Relaxed point defects in HfZrS2O2 (P21)

Each is one defect in a periodic cell, named by the atoms that it adds and removes. Nearby atoms may have rearranged, and its site needn't be the most stable one. Unless it was free, the lattice is the bulk crystal's, which may come from another functional.

P in place of one S atom (Hf8O16PS15Zr8, charge +1, atomic moments summing to 1.2 μB), loosely relaxed in r2SCAN:
48
Lattice="-5.7003 -5.7017 5.6976 5.7003 -5.7017 -5.6976 5.7041 -5.7017 5.7054" pbc="T T T"
O 3.775 -7.643 -3.474
S 6.652 -7.606 -2.389
Zr 3.313 -8.913 -1.924
Zr 8.964 -8.979 -1.821
O 4.803 -9.45 -0.534
S 3.797 -6.689 -0.485
S 7.574 -9.51 0.462
O 0.841 -6.553 0.53
O 6.557 -6.59 0.53
S 1.892 -3.794 0.461
P 1.886 -9.445 0.695
Hf 5.305 -8.158 1.006
Hf -0.461 -8.095 0.998
Hf -0.365 -2.431 0.977
Zr 8.149 -11.781 1.814
Zr 2.425 -6.096 1.826
Zr 2.499 -11.87 1.856
O 3.797 -13.42 2.301
O 3.722 -7.702 2.256
O -1.99 -7.646 2.292
S 4.767 -10.453 2.381
S -0.928 -10.416 2.361
S 4.747 -4.77 2.373
S -0.947 -4.732 2.356
S 6.691 -13.295 3.325
S 0.943 -7.61 3.297
S 6.633 -7.586 3.314
O 1.968 -10.537 3.41
O 7.676 -10.511 3.408
O 1.946 -4.835 3.415
Zr 3.27 -8.969 3.876
Zr -2.432 -8.943 3.871
Hf 0.414 -11.012 4.674
Hf 6.117 -10.99 4.674
Hf 0.389 -5.303 4.682
O 4.869 -15.145 5.164
S 3.795 -12.348 5.215
O -0.861 -9.463 5.167
O 4.85 -9.434 5.162
S -1.862 -6.674 5.242
S 3.819 -6.667 5.201
S 1.89 -9.525 6.177
O 0.885 -6.602 6.216
O -4.815 -6.521 6.214
Hf -0.372 -8.176 6.706
Zr 2.419 -11.78 7.551
O 1.963 -10.496 9.215
Hf 0.329 -11.06 10.321

P in place of one S atom (Hf8O16PS15Zr8, charge +3), loosely relaxed in r2SCAN:
48
Lattice="-5.7003 -5.7017 5.6976 5.7003 -5.7017 -5.6976 5.7041 -5.7017 5.7054" pbc="T T T"
O 3.79 -7.65 -3.506
S 6.702 -7.587 -2.367
Zr 3.348 -8.869 -1.947
O 4.757 -9.457 -0.524
S 3.835 -6.663 -0.511
S 1.93 -3.798 0.442
O 0.928 -1.017 0.443
S 7.598 -9.503 0.472
O 6.556 -6.593 0.547
O 0.938 -6.537 0.46
Hf 5.287 -8.166 0.992
Hf -0.357 -2.498 0.962
Hf -0.477 -7.821 1.073
P 0.994 -9.814 1.612
Zr 8.117 -11.827 1.741
Zr 2.553 -12.061 1.758
Zr 2.468 -6.028 1.832
O 3.661 -7.725 2.191
O 3.852 -13.501 2.314
S -0.879 -10.506 2.336
O -2.056 -7.599 2.319
S -0.936 -4.75 2.337
S 4.711 -10.471 2.356
O 1.792 -10.291 3.057
S 6.718 -13.303 3.295
S 6.607 -7.606 3.307
S 0.907 -7.448 3.34
O 7.769 -10.52 3.355
O 2 -4.758 3.409
Zr -2.446 -8.897 3.892
Zr 3.343 -8.879 3.871
Zr 3.379 -14.698 3.969
Hf 6.181 -10.982 4.598
Hf 0.376 -11.071 4.708
Hf 0.419 -5.254 4.667
O -0.85 -9.482 5.14
O 4.89 -9.445 5.121
S 3.764 -12.277 5.154
S 3.831 -6.652 5.175
O 5.063 -15.086 5.303
S -1.865 -6.685 5.25
S 1.918 -9.545 6.084
O 0.863 -6.594 6.196
Hf -0.331 -8.211 6.688
Zr 2.357 -11.736 7.594
S -0.867 -10.495 8.127
O 2.006 -10.472 9.332
Hf 0.375 -11.1 10.378

P in place of one S atom (Hf8O16PS15Zr8, atomic moments summing to 0.6 μB), loosely relaxed in r2SCAN:
48
Lattice="-5.7003 -5.7017 5.6976 5.7003 -5.7017 -5.6976 5.7041 -5.7017 5.7054" pbc="T T T"
O 3.746 -7.658 -3.435
S 6.642 -7.594 -2.394
Zr 8.955 -8.956 -1.842
Zr 3.27 -8.943 -1.832
O 4.875 -9.432 -0.557
S 3.822 -6.661 -0.477
P 1.946 -9.458 0.503
S 7.587 -9.52 0.463
O 0.846 -6.573 0.522
O 6.567 -6.597 0.53
S 1.871 -3.807 0.46
O 0.852 -0.876 0.507
Hf -0.417 -8.158 0.994
Hf 5.303 -8.162 1.003
Hf -0.409 -2.452 1.003
Zr 2.441 -11.808 1.823
Zr 8.141 -11.799 1.831
Zr 2.431 -6.103 1.812
O 3.754 -13.388 2.279
O -1.972 -7.67 2.283
O 3.726 -7.695 2.26
S -0.954 -10.436 2.378
S 4.747 -10.442 2.373
S 4.74 -4.753 2.371
S -0.96 -4.743 2.37
S 6.653 -13.284 3.312
S 0.949 -7.606 3.292
S 6.637 -7.595 3.308
O 1.957 -10.538 3.427
O 7.651 -10.518 3.413
O 1.949 -4.832 3.404
Zr -2.441 -8.953 3.863
Zr 3.256 -8.97 3.866
Hf 0.4 -11.009 4.685
Hf 6.097 -11.006 4.675
Hf 0.405 -5.308 4.676
O 4.836 -15.161 5.156
S 3.811 -12.371 5.221
O -0.866 -9.444 5.166
O 4.831 -9.444 5.165
S -1.872 -6.666 5.222
S 3.807 -6.677 5.211
S 1.877 -9.521 6.177
O 0.873 -6.601 6.215
Hf -0.397 -8.155 6.711
Zr 2.436 -11.801 7.542
O 1.937 -10.525 9.163
Hf 0.342 -11.047 10.349

P in place of one S atom (Hf8O16PS15Zr8, charge +2, atomic moments summing to 0.6 μB), loosely relaxed in r2SCAN:
48
Lattice="-5.7003 -5.7017 5.6976 5.7003 -5.7017 -5.6976 5.7041 -5.7017 5.7054" pbc="T T T"
O 3.782 -7.556 -3.491
S 6.622 -7.642 -2.382
Zr 8.939 -9.008 -1.829
Zr 3.411 -8.693 -1.842
O 4.88 -9.416 -0.53
S 3.857 -6.577 -0.468
P 2.057 -9.546 0.245
O 6.573 -6.606 0.44
S 7.585 -9.506 0.46
O 0.865 -6.634 0.519
S 1.877 -3.834 0.484
O 0.831 -0.934 0.545
Hf -0.461 -8.135 1.039
Hf 5.315 -8.148 1.014
Hf -0.408 -2.513 0.989
Zr 8.119 -11.739 1.805
Zr 2.434 -6.121 1.827
Zr 2.448 -11.927 1.856
O 3.716 -7.732 2.237
O 3.77 -13.431 2.318
O -1.96 -7.655 2.284
S 4.753 -10.468 2.351
S -0.948 -10.404 2.36
S -1.084 -4.744 2.404
S 6.698 -13.255 3.304
O 1.947 -10.539 3.338
S 0.944 -7.648 3.273
S 6.706 -7.457 3.288
O 7.649 -10.461 3.404
O 1.924 -4.861 3.405
Zr 3.272 -9.006 3.837
Zr -2.439 -8.93 3.894
O -3.76 -4.477 4.353
Hf 0.394 -10.974 4.632
Hf 6.142 -11.016 4.672
Hf 0.377 -5.318 4.681
O 4.855 -9.471 5.134
O 4.835 -15.14 5.199
S 3.81 -12.386 5.185
O -0.854 -9.427 5.176
S 3.736 -6.733 5.188
S -1.883 -6.674 5.268
S 1.899 -9.548 6.197
O 0.872 -6.608 6.197
Hf -0.379 -8.161 6.726
Zr 2.476 -11.875 7.32
S -0.901 -10.478 8.115
Hf 0.142 -11.149 10.463

P in place of one S atom (Hf18O36PS35Zr18, charge -1), relaxed in r2SCAN:
108
Lattice="-0.0019 -11.4033 -5.7015 -11.4044 -5.7017 -0.0078 -5.7061 0 -11.4069" pbc="T T T"
Hf -11.833 -13.882 -16.072
Zr -8.978 -11.811 -15.281
O -13.372 -13.333 -14.825
S -12.361 -10.428 -14.717
S -6.671 -10.438 -14.716
S -16.167 -13.282 -13.814
S -10.456 -13.29 -13.789
S -10.467 -7.587 -13.807
O -15.2 -16.219 -13.695
O -15.16 -10.515 -13.701
O -9.462 -10.521 -13.693
Zr -13.821 -14.69 -13.273
Zr -8.154 -8.955 -13.239
Zr -13.849 -8.95 -13.235
Hf -11.015 -10.998 -12.419
Hf -5.316 -11.001 -12.414
Hf -11.021 -5.296 -12.419
Hf -5.306 -5.298 -12.426
O -12.281 -15.137 -11.894
S -13.279 -12.359 -11.877
S -7.588 -12.364 -11.873
O -12.271 -9.426 -11.928
O -6.582 -9.435 -11.93
S -13.284 -6.661 -11.885
S -7.581 -6.659 -11.88
O -6.566 -3.73 -11.934
O -10.536 -12.283 -10.879
O -4.844 -12.296 -10.872
S -15.231 -9.511 -10.946
S -9.529 -9.512 -10.938
S -3.833 -9.52 -10.931
O -16.239 -6.579 -10.886
O -10.51 -6.614 -10.917
O -4.837 -6.588 -10.882
S -9.526 -3.81 -10.946
Hf -11.808 -13.842 -10.383
Hf -11.807 -8.133 -10.384
Hf -6.104 -8.148 -10.39
Hf -6.093 -2.434 -10.388
Zr -14.662 -11.808 -9.591
Zr -8.962 -11.806 -9.579
Zr -3.266 -11.802 -9.575
Zr -14.63 -6.076 -9.56
Zr -8.974 -6.091 -9.583
O -13.37 -13.378 -9.117
O -7.66 -13.374 -9.119
O -13.379 -7.711 -9.128
O -7.665 -7.668 -9.127
P -12.329 -4.766 -9.052
O -7.661 -1.97 -9.126
S -12.36 -16.143 -9.004
S -12.356 -10.443 -9.014
S -6.656 -10.437 -9.012
S -6.651 -4.734 -9.018
S -10.459 -13.286 -8.096
S -10.451 -7.592 -8.104
S -4.756 -7.59 -8.096
S -4.756 -1.886 -8.092
O -9.453 -10.522 -7.997
O -3.756 -10.532 -7.979
O -9.417 -4.824 -7.978
O -3.752 -4.832 -7.991
Zr -8.158 -14.658 -7.54
Zr -13.857 -8.962 -7.535
Zr -8.147 -8.952 -7.541
Zr -2.449 -8.964 -7.526
Zr -8.142 -3.246 -7.534
Hf -11.032 -5.274 -6.76
Hf -11.009 -10.993 -6.731
Hf -5.312 -11.008 -6.707
Hf -5.309 -5.298 -6.726
S -7.589 -12.359 -6.176
O -12.275 -9.436 -6.233
O -6.574 -9.438 -6.227
O -0.877 -9.435 -6.216
S -13.301 -6.668 -6.182
S -7.585 -6.663 -6.18
S -1.886 -6.66 -6.17
O -6.573 -3.739 -6.227
S -9.53 -15.199 -5.244
O -10.549 -12.278 -5.189
O -4.844 -12.293 -5.17
S -9.533 -9.503 -5.245
S -3.832 -9.51 -5.231
O -10.552 -6.58 -5.19
O -4.842 -6.587 -5.182
S -9.529 -3.803 -5.237
S -3.831 -3.815 -5.231
Hf -11.811 -8.133 -4.697
Hf -6.112 -8.144 -4.686
Hf -0.399 -8.141 -4.677
Hf -6.106 -2.451 -4.685
Zr -8.971 -11.796 -3.881
Zr -8.977 -6.1 -3.892
Zr -3.27 -6.101 -3.873
O -7.672 -7.673 -3.424
O -1.969 -7.672 -3.42
O -1.961 -1.97 -3.41
S -6.66 -4.741 -3.318
S -0.955 -4.734 -3.309
S -10.459 -7.587 -2.401
S -4.753 -1.889 -2.391
O -9.456 -4.83 -2.293
O -3.757 -4.824 -2.285
Zr -2.444 -3.256 -1.824
Hf -11.004 -5.296 -1.012
O -6.569 -3.718 -0.565
S -1.88 -0.958 -0.468
